Relaxed structures from a DFT study of these cases:
- an O vacancy near the interface of monoclinic HfO2(001) on amorphous SiO2
- an O vacancy with added 2 H near the interface of monoclinic HfO2(001) on amorphous SiO2

They can include metastable forms and reference structures, such as a clean host or a free molecule. Learned potentials proposed many of the starting structures, and made any amorphous part.

A periodic cell (H2Hf50O177Si39, charge +4), relaxed in HSE06:
268
Lattice="11.4649 0 0 0.1224 11.5557 0 0 0 26.6217" pbc="T T T"
O 10.438 1.793 0.039
O 6.227 4.155 0.115
O 1.058 6.68 0.139
O 2.843 8.518 0.117
O 7.863 8.833 0.116
O 9.724 5.288 0.538
O 0.556 9.3 0.489
O 7.312 0.266 0.575
O 5.449 6.947 0.78
Hf 3.532 6.741 1.008
Hf 9.988 9.013 1.006
Hf 5.601 11.505 0.952
Hf 0.601 2.209 1.228
Hf 7.902 4.534 1.189
Hf 9.05 0.75 1.364
Hf 4.826 3.235 1.517
Hf 2.364 10.108 1.463
Hf 0.163 5.571 1.6
O 1.302 0.432 1.673
O 8.335 2.718 1.723
O 3.628 4.808 1.697
Hf 6.826 7.938 1.708
O 5.88 9.698 1.845
O 10.653 7.348 1.986
O 5.569 1.449 2.382
O 7.784 6.124 2.433
O 10.131 10.703 2.354
O 0.913 3.743 2.514
O 3.305 8.418 2.546
O 3.945 11.068 2.496
O 10.764 1.732 2.671
O 6.335 4.003 2.701
O 1.792 6.262 2.738
O 8.627 8.649 2.7
O 3.505 2.772 3.059
O 8.131 0.557 3.225
O 10.359 5.119 3.216
O 1.265 9.782 3.178
O 5.9 7.576 3.489
Hf 0.22 0.006 3.656
Hf 7.198 2.299 3.727
Hf 2.625 4.596 3.71
Hf 9.542 6.979 3.74
Hf 4.851 9.343 3.718
Hf 3.961 1.038 4.071
Hf 1.808 7.951 4.135
Hf 8.676 10.293 4.119
Hf 10.882 3.368 4.199
Hf 6.345 5.682 4.223
O 1.958 0.747 4.379
O 4.354 5.317 4.426
O 6.665 10.036 4.418
O 8.892 3.035 4.488
O 11.277 7.56 4.538
O 5.882 1.343 5.011
O 10.574 10.589 5.003
O 1.344 3.648 5.074
O 8.255 5.952 5.102
O 3.683 8.263 5.129
O 4.376 10.753 5.24
O 11.194 1.486 5.294
O 6.646 3.795 5.332
O 9.004 8.411 5.348
O 2.106 6.09 5.357
O 3.608 2.101 5.821
O 10.528 4.395 5.939
O 1.392 9.013 5.853
O 8.297 11.316 5.886
O 5.978 6.59 6.019
Hf 1.61 1.746 6.31
Hf 6.301 10.968 6.294
Hf 8.51 4.071 6.381
Hf 3.946 6.361 6.389
Hf 10.891 8.628 6.361
Hf 9.924 0.434 6.736
Hf 5.345 2.769 6.741
Hf 0.806 5.084 6.825
Hf 7.732 7.365 6.821
Hf 3.127 9.665 6.761
O 2.191 11.47 7.026
O 9.002 2.252 7.119
O 4.406 4.549 7.128
O 6.746 9.138 7.072
O 11.364 6.877 7.225
O 6.226 1.047 7.63
O 10.909 10.283 7.612
O 1.675 3.349 7.691
O 4.024 7.955 7.739
O 8.6 5.654 7.758
O 0.127 1.289 7.927
O 4.804 10.521 7.88
O 7.038 3.624 7.972
O 2.477 5.909 8.013
O 9.382 8.193 8.015
O 8.848 0.086 8.493
O 4.286 2.429 8.496
O 2.022 9.301 8.469
O 11.19 4.718 8.6
O 6.695 7.043 8.653
Hf 7.94 1.881 8.927
Hf 5.69 8.814 8.949
Hf 1.117 11.124 8.892
Hf 3.355 4.216 8.997
Hf 10.256 6.521 9.1
Hf 4.718 0.601 9.299
Hf 0.178 2.903 9.404
Hf 9.399 9.832 9.386
Hf 7.126 5.219 9.478
Hf 2.513 7.558 9.485
O 2.728 0.264 9.658
O 7.41 9.54 9.721
O 9.66 2.447 9.868
O 5.125 4.889 9.864
O 0.556 7.093 9.926
O 6.61 0.866 10.24
O 11.284 10.16 10.185
O 2.051 3.201 10.3
O 9.007 5.371 10.383
O 4.464 7.755 10.372
O 0.496 1.011 10.549
O 7.368 3.307 10.534
O 5.157 10.249 10.491
O 2.871 5.622 10.631
O 9.726 7.928 10.72
O 4.339 1.642 11.047
O 2.14 8.831 11.092
O 8.996 10.964 11.123
O 11.279 3.876 11.255
O 6.754 6.129 11.513
Hf 2.346 1.23 11.552
Hf 9.246 3.639 11.625
Hf 7.086 10.478 11.613
Hf 4.74 5.923 11.654
Hf 0.139 8.243 11.733
Hf 6.15 2.215 11.812
Hf 3.888 9.475 11.904
Hf 10.786 11.547 11.851
Hf 1.576 4.61 12.066
O 3.033 11.138 12.318
O 7.547 8.783 12.385
O 5.039 3.877 12.498
Hf 8.43 7.059 12.474
O 1.494 6.862 12.575
O 11.029 9.834 12.693
O 9.658 1.663 12.792
O 7.231 0.681 12.869
O 2.579 2.909 12.866
O 7.641 3.075 13.048
O 4.033 7.694 12.978
O 9.365 4.961 13.128
O 5.466 10.533 13.073
O 0.722 0.654 13.168
O 10.51 7.077 13.193
O 3.312 5.386 13.284
O 4.808 1.622 13.596
Si 4.032 3.14 13.578
Si 2.745 6.883 13.603
Si 8.274 1.706 13.657
O 0.48 4.776 13.664
Si 10.61 5.594 13.989
Si 5.055 0.07 14.243
O 1.62 9.829 14.279
O 8.129 6.997 14.438
Si 0.853 11.292 14.498
O 3.978 3.553 15.094
O 2.326 7.41 15.067
O 10.803 11.018 15.058
O 3.934 11.089 15.073
O 8.231 1.664 15.274
O 6.166 0.244 15.383
Si 1.638 8.803 15.549
O 10.49 5.428 15.6
O 8.977 9.148 15.725
O 1.532 0.398 15.762
Si 8.268 7.679 15.884
O 0.095 8.656 15.985
Si 10.402 9.804 16.07
Si 6.932 1.359 16.251
Si 2.934 11.118 16.325
O 6.053 2.713 16.483
Si 4.667 3.566 16.546
O 6.805 7.783 16.539
O 2.503 9.584 16.685
O 4.817 5.123 16.925
O 9.091 6.892 17.063
Si 10.328 5.871 17.152
O 3.459 0.274 17.613
O 3.592 2.914 17.552
O 10.405 10.418 17.556
O 7.252 0.712 17.699
O 0.206 6.612 17.683
O 4.621 7.655 17.822
Si 6.143 8.23 17.925
O 6.407 9.811 18.015
Si 4.223 6.1 18.074
O 10.088 4.71 18.315
O 2.64 5.958 18.267
Si 3.184 1.645 18.429
O 1.632 1.664 18.848
Si 7.133 11.043 18.751
Si 1.239 6.415 18.897
Si 10.174 10.647 19.115
O 6.712 7.576 19.325
O 4.952 5.609 19.437
O 8.583 10.705 19.406
O 10.835 0.417 19.598
O 4.111 1.68 19.749
O 1.452 7.781 19.747
Si 10.743 4.421 19.796
O 0.618 5.321 19.914
O 6.092 11.368 19.95
Si 0.478 1.516 19.955
O 10.873 9.448 19.972
O 11.161 2.894 20.084
Si 6.168 6.332 20.191
O 7.35 5.284 20.487
Si 0.825 8.99 20.56
Si 4.973 0.768 20.742
O 1.943 10.178 20.681
O 9.772 4.75 21.067
O 1.265 1.062 21.373
O 3.82 0.008 21.672
O 5.947 1.625 21.684
Si 8.318 4.881 21.704
O 5.554 6.708 21.677
Si 2.355 11.366 21.661
O 5.175 4.055 22.153
O 0.627 8.66 22.152
O 7.721 3.528 22.442
Si 6.225 2.901 22.591
Si 5.032 5.57 22.686
O 8.281 6.081 22.847
O 3.543 5.771 23.204
O 1.92 10.793 23.385
Si 0.748 9.408 23.532
O 5.972 5.616 24.047
O 10.839 10.021 24.035
O 5.858 2.384 24.123
Si 7.338 6.456 24.096
O 9.74 0.78 24.329
O 3.406 1.197 24.279
O 1.57 4.697 24.267
O 6.97 8.015 24.324
O 11.001 3.047 24.364
O 8.199 10.263 24.459
Si 3.079 5.1 24.597
O 1.335 8.426 24.634
Si 2.277 0.194 24.843
O 10.655 5.537 24.76
Si 9.663 10.803 24.81
Si 4.476 2.246 24.942
O 3.811 3.7 25.047
Si 0.235 4.347 25.024
Si 10.861 1.638 25.067
O 0.896 0.979 25.22
Si 7.25 9.268 25.289
H 4.999 9.691 25.324
O 8.093 5.973 25.483
O 5.818 10.086 25.646
O 3.382 6.082 25.793
Si 9.681 6.242 25.802
H 5.989 4.569 25.893
O 10.055 7.769 25.984
O 2.934 10.988 26.129
Si 1.334 8.164 26.217
O 9.832 10.775 26.424
O 4.69 1.769 26.526
O 0.56 3.991 26.613

A periodic cell (H2Hf50O177Si39, charge +4), relaxed in HSE06:
268
Lattice="11.4649 0 0 0.1224 11.5557 0 0 0 26.6217" pbc="T T T"
O 0.625 4.006 0.028
O 10.497 1.808 0.105
O 7.991 8.719 0.067
O 6.561 4.232 0.263
O 1.159 6.685 0.274
O 9.767 5.367 0.367
O 7.405 0.321 0.621
O 0.538 9.305 0.63
O 5.317 7.098 0.693
Hf 5.7 11.398 0.821
Hf 3.427 6.696 1
Hf 9.935 9.055 1.094
Hf 0.661 2.204 1.272
Hf 9.109 0.743 1.428
Hf 4.981 3.239 1.516
Hf 8.215 4.519 1.468
Hf 2.35 10.127 1.452
Hf 0.136 5.539 1.615
Hf 6.774 7.906 1.633
O 1.319 0.417 1.701
O 3.762 4.832 1.738
O 8.422 2.642 1.871
O 5.998 9.711 1.931
O 10.589 7.306 1.987
O 5.601 1.477 2.428
O 10.16 10.66 2.397
O 7.749 6.197 2.465
O 3.237 8.394 2.457
O 3.971 11.028 2.467
O 0.861 3.763 2.56
O 10.818 1.694 2.709
O 8.603 8.652 2.739
O 6.435 3.99 2.791
O 1.774 6.195 2.763
O 3.479 2.741 2.958
O 10.064 4.947 2.978
O 1.291 9.782 3.22
O 8.154 0.502 3.278
O 5.822 7.529 3.43
Hf 2.648 4.542 3.714
Hf 9.475 6.978 3.748
Hf 4.85 9.335 3.691
Hf 0.36 11.535 3.702
Hf 7.194 2.235 3.78
Hf 3.984 1.032 4.019
Hf 1.791 7.926 4.121
Hf 10.855 3.322 4.219
Hf 6.316 5.683 4.227
Hf 8.648 10.268 4.171
O 1.971 0.753 4.375
O 4.349 5.253 4.476
O 11.252 7.481 4.524
O 6.646 9.969 4.484
O 8.895 2.96 4.567
O 5.868 1.291 5.047
O 10.564 10.572 5.037
O 1.328 3.627 5.074
O 8.228 5.927 5.101
O 3.657 8.244 5.089
O 4.354 10.737 5.222
O 11.197 1.482 5.315
O 6.646 3.763 5.38
O 2.102 6.07 5.367
O 8.996 8.376 5.362
O 3.611 2.137 5.767
O 1.37 8.977 5.846
O 10.511 4.463 5.869
O 8.279 11.299 5.928
O 5.959 6.603 6.016
Hf 1.631 1.74 6.306
Hf 6.269 10.951 6.314
Hf 8.496 4.051 6.4
Hf 3.931 6.342 6.397
Hf 10.88 8.604 6.368
Hf 3.112 9.648 6.739
Hf 9.918 0.419 6.762
Hf 5.333 2.754 6.752
Hf 0.798 5.075 6.817
Hf 7.709 7.349 6.841
O 2.187 11.456 7.016
O 6.743 9.125 7.103
O 9.03 2.256 7.163
O 4.416 4.547 7.158
O 11.365 6.868 7.24
O 10.899 10.258 7.625
O 6.215 1.038 7.655
O 1.665 3.344 7.685
O 4.013 7.949 7.726
O 8.585 5.644 7.767
O 0.131 1.269 7.935
O 4.784 10.51 7.877
O 7.036 3.605 7.997
O 2.465 5.897 8.018
O 9.373 8.174 8.021
O 8.851 0.077 8.514
O 4.245 2.405 8.484
O 2.011 9.286 8.456
O 11.158 4.692 8.576
O 6.674 7.025 8.663
Hf 7.937 1.87 8.949
Hf 1.115 11.108 8.896
Hf 3.348 4.207 9.003
Hf 5.68 8.805 8.955
Hf 10.249 6.507 9.103
Hf 4.711 0.592 9.307
Hf 0.166 2.889 9.405
Hf 9.393 9.812 9.397
Hf 7.116 5.205 9.492
Hf 2.503 7.552 9.481
O 2.723 0.248 9.663
O 7.4 9.531 9.729
O 9.657 2.428 9.895
O 5.116 4.866 9.879
O 0.55 7.075 9.931
O 11.281 10.149 10.192
O 6.602 0.856 10.258
O 2.037 3.191 10.297
O 8.999 5.37 10.396
O 4.45 7.744 10.368
O 5.148 10.243 10.493
O 0.49 1.001 10.551
O 7.367 3.298 10.551
O 2.863 5.614 10.633
O 9.719 7.93 10.713
O 4.332 1.647 11.044
O 2.134 8.832 11.083
O 8.991 10.953 11.132
O 11.272 3.88 11.25
O 6.743 6.119 11.514
Hf 2.337 1.226 11.552
Hf 9.243 3.632 11.64
Hf 7.08 10.472 11.619
Hf 4.729 5.916 11.659
Hf 0.134 8.247 11.729
Hf 6.143 2.208 11.824
Hf 3.879 9.473 11.905
Hf 10.779 11.545 11.854
Hf 1.569 4.608 12.063
O 3.034 11.139 12.321
O 7.536 8.771 12.38
O 5.033 3.873 12.505
Hf 8.425 7.05 12.461
O 1.489 6.87 12.577
O 11.029 9.835 12.698
O 9.654 1.661 12.802
O 7.229 0.676 12.881
O 2.571 2.908 12.861
O 4.029 7.694 12.977
O 7.635 3.071 13.061
O 9.363 4.958 13.138
O 5.465 10.53 13.077
O 0.723 0.661 13.16
O 10.504 7.076 13.171
O 3.304 5.388 13.286
O 4.798 1.615 13.595
Si 4.022 3.133 13.578
Si 2.74 6.886 13.604
Si 8.271 1.702 13.669
O 0.475 4.777 13.659
Si 10.611 5.605 13.981
Si 5.053 0.067 14.248
O 1.625 9.844 14.276
O 8.129 7 14.423
Si 0.857 11.306 14.494
O 3.962 3.544 15.091
O 2.326 7.424 15.067
O 10.805 11.035 15.051
O 3.934 11.078 15.076
O 8.229 1.666 15.285
O 6.158 0.258 15.391
Si 1.635 8.816 15.545
O 10.513 5.478 15.591
O 8.975 9.159 15.706
O 1.538 0.417 15.753
Si 8.257 7.694 15.863
O 11.553 8.667 15.961
Si 10.398 9.817 16.055
Si 6.925 1.373 16.258
Si 2.931 11.131 16.325
O 6.05 2.733 16.478
Si 4.664 3.586 16.537
O 6.787 7.819 16.496
O 2.485 9.602 16.691
O 4.804 5.152 16.884
O 9.057 6.897 17.049
Si 10.321 5.91 17.141
O 10.404 10.427 17.543
O 3.465 0.297 17.602
O 3.593 2.944 17.553
O 7.245 0.731 17.707
O 0.158 6.695 17.707
O 4.607 7.689 17.775
Si 6.133 8.249 17.891
Si 4.193 6.137 18.02
O 6.415 9.825 18.006
O 2.605 6.017 18.181
O 10.115 4.713 18.266
Si 3.196 1.666 18.422
O 1.645 1.681 18.843
Si 7.138 11.053 18.753
Si 1.232 6.46 18.878
Si 10.184 10.668 19.103
O 6.693 7.565 19.277
O 4.885 5.637 19.397
O 8.593 10.717 19.399
O 10.84 0.445 19.576
O 4.135 1.701 19.731
Si 10.763 4.441 19.75
O 1.473 7.802 19.762
Si 0.484 1.539 19.942
O 0.643 5.333 19.875
O 10.904 9.482 19.961
O 6.095 11.368 19.953
O 11.169 2.918 20.071
Si 6.132 6.321 20.134
O 7.298 5.236 20.377
Si 0.854 9.029 20.556
Si 5.004 0.806 20.734
O 1.984 10.21 20.677
O 9.768 4.809 20.982
O 1.267 1.087 21.362
O 6.011 1.68 21.625
Si 8.306 4.948 21.596
O 5.553 6.706 21.628
O 3.841 0.078 21.683
Si 2.38 11.409 21.653
O 5.216 4.069 22.202
O 0.643 8.723 22.154
O 7.771 3.61 22.412
Si 6.299 2.925 22.574
O 8.266 6.253 22.609
Si 5.102 5.598 22.703
O 3.612 5.768 23.246
O 1.937 10.848 23.383
Si 0.749 9.484 23.526
Si 7.416 6.67 23.918
O 6.114 5.717 24
O 10.844 10.111 24.022
O 5.973 2.334 24.088
O 6.917 8.172 24.239
O 3.461 1.244 24.331
O 1.742 4.391 24.274
O 9.726 0.838 24.406
O 10.92 3.123 24.447
O 8.218 10.305 24.501
Si 3.185 5.02 24.607
O 10.985 5.653 24.713
O 1.28 8.489 24.653
Si 2.294 0.255 24.839
Si 9.665 10.847 24.848
Si 4.616 2.233 24.953
Si 0.362 4.319 25.033
Si 10.863 1.688 25.114
O 4.062 3.732 25.109
O 0.922 1.077 25.19
O 8.382 6.32 25.18
Si 7.196 9.351 25.319
Si 9.895 6.335 25.656
O 3.315 6.037 25.794
H 3.231 8.808 25.809
O 5.902 10.154 25.846
H 6.374 4.589 26.005
O 10.55 7.816 25.971
O 2.857 11.001 26.128
Si 0.897 8.114 26.187
O 4.849 1.77 26.53
O 9.881 10.766 26.459
O 2.747 8.533 26.594

A periodic cell (H2Hf50O177Si39, charge +3, net moment 1 μB), relaxed in HSE06:
268
Lattice="11.4649 0 0 0.1224 11.5557 0 0 0 26.6217" pbc="T T T"
O 0.507 4.064 0.002
O 7.785 8.838 0.029
O 10.321 1.878 0.104
O 1.295 6.708 0.149
O 3.818 11.043 0.073
O 6.32 4.263 0.334
O 9.684 5.347 0.486
O 0.63 9.319 0.512
O 7.313 0.259 0.595
O 5.28 7.087 0.715
Hf 10.017 9.047 1.013
Hf 3.381 6.812 1.079
Hf 5.59 11.55 1.141
Hf 0.622 2.179 1.181
Hf 7.928 4.492 1.303
Hf 9.006 0.741 1.399
Hf 4.972 3.37 1.534
Hf 2.46 10.113 1.5
Hf 0.143 5.571 1.574
Hf 6.776 7.927 1.62
O 1.367 0.411 1.676
O 3.651 4.876 1.706
O 8.323 2.648 1.863
O 5.925 9.712 1.919
O 10.701 7.363 1.987
O 7.769 6.188 2.433
O 10.16 10.706 2.382
O 5.57 1.509 2.494
O 0.929 3.746 2.474
O 3.301 8.385 2.513
O 10.828 1.715 2.683
O 1.782 6.27 2.736
O 8.629 8.662 2.667
O 3.987 11.032 2.716
O 6.414 4.023 2.883
O 3.544 2.826 3.131
O 10.332 5.1 3.161
O 1.328 9.79 3.223
O 8.111 0.511 3.273
O 5.877 7.557 3.453
Hf 0.245 0.004 3.667
Hf 2.646 4.588 3.705
Hf 9.522 6.988 3.708
Hf 7.228 2.287 3.807
Hf 4.896 9.348 3.78
Hf 3.978 1.089 4.123
Hf 8.694 10.273 4.134
Hf 10.906 3.357 4.183
Hf 6.354 5.713 4.236
Hf 1.787 7.951 4.157
O 1.969 0.773 4.41
O 8.932 3.017 4.541
O 4.356 5.333 4.465
O 11.264 7.556 4.544
O 6.682 10.001 4.486
O 10.593 10.578 5.018
O 5.893 1.335 5.094
O 1.35 3.643 5.068
O 8.264 5.956 5.102
O 3.671 8.264 5.129
O 11.195 1.485 5.311
O 9.002 8.405 5.347
O 4.411 10.743 5.335
O 6.679 3.788 5.419
O 2.099 6.093 5.375
O 3.614 2.104 5.895
O 10.548 4.416 5.92
O 1.392 8.993 5.888
O 8.314 11.312 5.909
O 5.979 6.62 6.04
Hf 1.612 1.745 6.326
Hf 6.312 10.97 6.343
Hf 8.537 4.068 6.403
Hf 3.947 6.358 6.399
Hf 10.886 8.626 6.369
Hf 9.931 0.432 6.746
Hf 5.366 2.772 6.782
Hf 0.808 5.087 6.823
Hf 7.734 7.365 6.832
Hf 3.138 9.666 6.773
O 2.184 11.462 7.042
O 6.761 9.138 7.116
O 9.018 2.252 7.154
O 4.42 4.557 7.159
O 11.364 6.877 7.239
O 10.914 10.281 7.627
O 6.239 1.047 7.687
O 1.676 3.358 7.702
O 8.606 5.663 7.766
O 4.031 7.959 7.75
O 0.135 1.29 7.943
O 4.813 10.517 7.931
O 7.058 3.62 8.019
O 2.479 5.914 8.029
O 9.386 8.196 8.023
O 8.855 0.081 8.513
O 4.302 2.437 8.542
O 2.033 9.304 8.496
O 11.179 4.711 8.601
O 6.698 7.037 8.672
Hf 1.12 11.121 8.904
Hf 7.944 1.873 8.952
Hf 3.357 4.218 9.011
Hf 5.696 8.81 8.973
Hf 10.256 6.518 9.103
Hf 4.725 0.601 9.329
Hf 0.182 2.904 9.408
Hf 9.401 9.829 9.398
Hf 7.123 5.214 9.49
Hf 2.515 7.561 9.492
O 2.731 0.267 9.672
O 7.414 9.54 9.745
O 9.669 2.435 9.886
O 5.121 4.886 9.888
O 0.559 7.086 9.937
O 11.286 10.154 10.198
O 6.616 0.858 10.279
O 2.05 3.198 10.309
O 9.003 5.369 10.388
O 4.46 7.749 10.389
O 5.164 10.243 10.525
O 0.495 1.006 10.559
O 7.371 3.298 10.561
O 2.868 5.619 10.651
O 9.726 7.926 10.72
O 4.341 1.637 11.077
O 2.14 8.825 11.111
O 9.001 10.958 11.144
O 11.28 3.878 11.258
O 6.745 6.121 11.516
Hf 2.343 1.225 11.561
Hf 9.245 3.621 11.627
Hf 7.088 10.475 11.637
Hf 4.733 5.919 11.671
Hf 0.139 8.238 11.74
Hf 6.153 2.209 11.839
Hf 3.887 9.471 11.924
Hf 10.79 11.541 11.862
Hf 1.575 4.607 12.072
O 3.037 11.137 12.331
O 7.543 8.772 12.391
O 5.036 3.876 12.523
Hf 8.418 7.041 12.451
O 1.487 6.867 12.601
O 11.044 9.83 12.703
O 9.663 1.66 12.807
O 7.239 0.674 12.896
O 2.573 2.905 12.866
O 4.033 7.688 12.994
O 7.645 3.069 13.071
O 9.357 4.962 13.096
O 5.466 10.526 13.103
O 0.731 0.661 13.17
O 10.493 7.076 13.197
O 3.303 5.386 13.305
O 4.813 1.618 13.609
Si 4.021 3.127 13.586
Si 2.742 6.885 13.623
Si 8.282 1.702 13.678
O 0.47 4.776 13.665
Si 10.592 5.585 13.967
Si 5.056 0.071 14.266
O 1.636 9.846 14.291
O 8.053 6.931 14.398
Si 0.862 11.304 14.503
O 10.806 11.025 15.041
O 3.919 3.508 15.105
O 2.339 7.432 15.085
O 3.93 11.116 15.102
O 8.239 1.666 15.295
O 6.173 0.252 15.399
O 9.003 9.088 15.543
O 10.408 5.382 15.557
Si 1.653 8.828 15.567
O 1.523 0.42 15.77
Si 8.232 7.671 15.81
O 0.109 8.676 15.993
Si 10.373 9.782 16.005
Si 6.926 1.381 16.261
O 6.052 2.745 16.446
Si 2.927 11.157 16.353
Si 4.661 3.587 16.53
O 6.787 7.906 16.468
O 2.503 9.619 16.706
O 4.817 5.165 16.817
O 9.027 6.881 17.006
Si 10.251 5.838 17.101
O 10.207 10.362 17.484
O 3.447 0.339 17.627
O 3.624 2.975 17.592
O 0.147 6.554 17.598
O 7.214 0.759 17.722
O 4.596 7.691 17.73
Si 6.105 8.294 17.862
Si 4.2 6.133 17.966
O 6.32 9.876 18.021
O 2.618 5.976 18.125
O 10.009 4.669 18.241
Si 3.149 1.709 18.448
O 1.573 1.749 18.761
Si 1.203 6.341 18.79
Si 7.065 11.093 18.776
Si 10.087 10.597 19.057
O 6.69 7.597 19.229
O 4.925 5.625 19.323
O 10.813 0.353 19.441
O 8.509 10.72 19.418
Si 10.709 4.358 19.698
O 0.648 5.162 19.747
O 1.347 7.677 19.674
O 4.034 1.738 19.794
Si 0.418 1.472 19.858
O 10.755 9.361 19.868
O 11.02 2.814 20.011
O 6.036 11.454 19.967
Si 6.143 6.344 20.078
O 7.33 5.297 20.359
Si 0.711 8.899 20.475
O 1.809 10.1 20.466
Si 4.846 0.768 20.785
O 9.781 4.814 20.958
O 1.199 0.997 21.232
O 5.498 6.739 21.544
Si 8.309 4.883 21.567
Si 2.194 11.218 21.569
O 3.801 11.478 21.576
O 5.773 1.595 21.82
O 0.477 8.511 22.046
O 5.324 4.106 22.104
O 7.806 3.459 22.23
Si 6.311 2.906 22.558
Si 5.048 5.609 22.588
O 8.199 6.06 22.718
O 1.707 10.62 23.038
O 3.518 5.607 23.072
Si 0.698 9.367 23.38
O 5.888 5.845 23.981
Si 7.334 6.568 23.977
O 10.765 9.903 23.977
O 7.048 8.148 24.145
O 6.145 2.578 24.168
O 9.893 0.762 24.327
O 1.552 4.684 24.31
O 10.877 3.143 24.396
Si 3.118 4.814 24.408
O 4.26 0.706 24.469
O 8.211 10.396 24.464
O 1.275 8.413 24.565
O 3.697 3.324 24.678
O 10.701 5.664 24.749
Si 9.724 10.788 24.795
H 1.607 1.269 24.942
Si 4.804 2.165 24.969
Si 0.181 4.412 25.04
Si 4.302 10.762 25.123
Si 10.796 1.753 25.155
Si 7.222 9.363 25.194
O 8.111 6.121 25.335
H 4.605 5.963 25.503
O 5.81 10.165 25.464
O 0.896 1.327 25.59
O 3.66 5.773 25.667
Si 9.651 6.314 25.766
O 10.12 7.808 26.031
Si 1.36 8.224 26.145
O 9.884 10.771 26.421
O 4.894 1.973 26.603
O 2.893 8.596 26.616
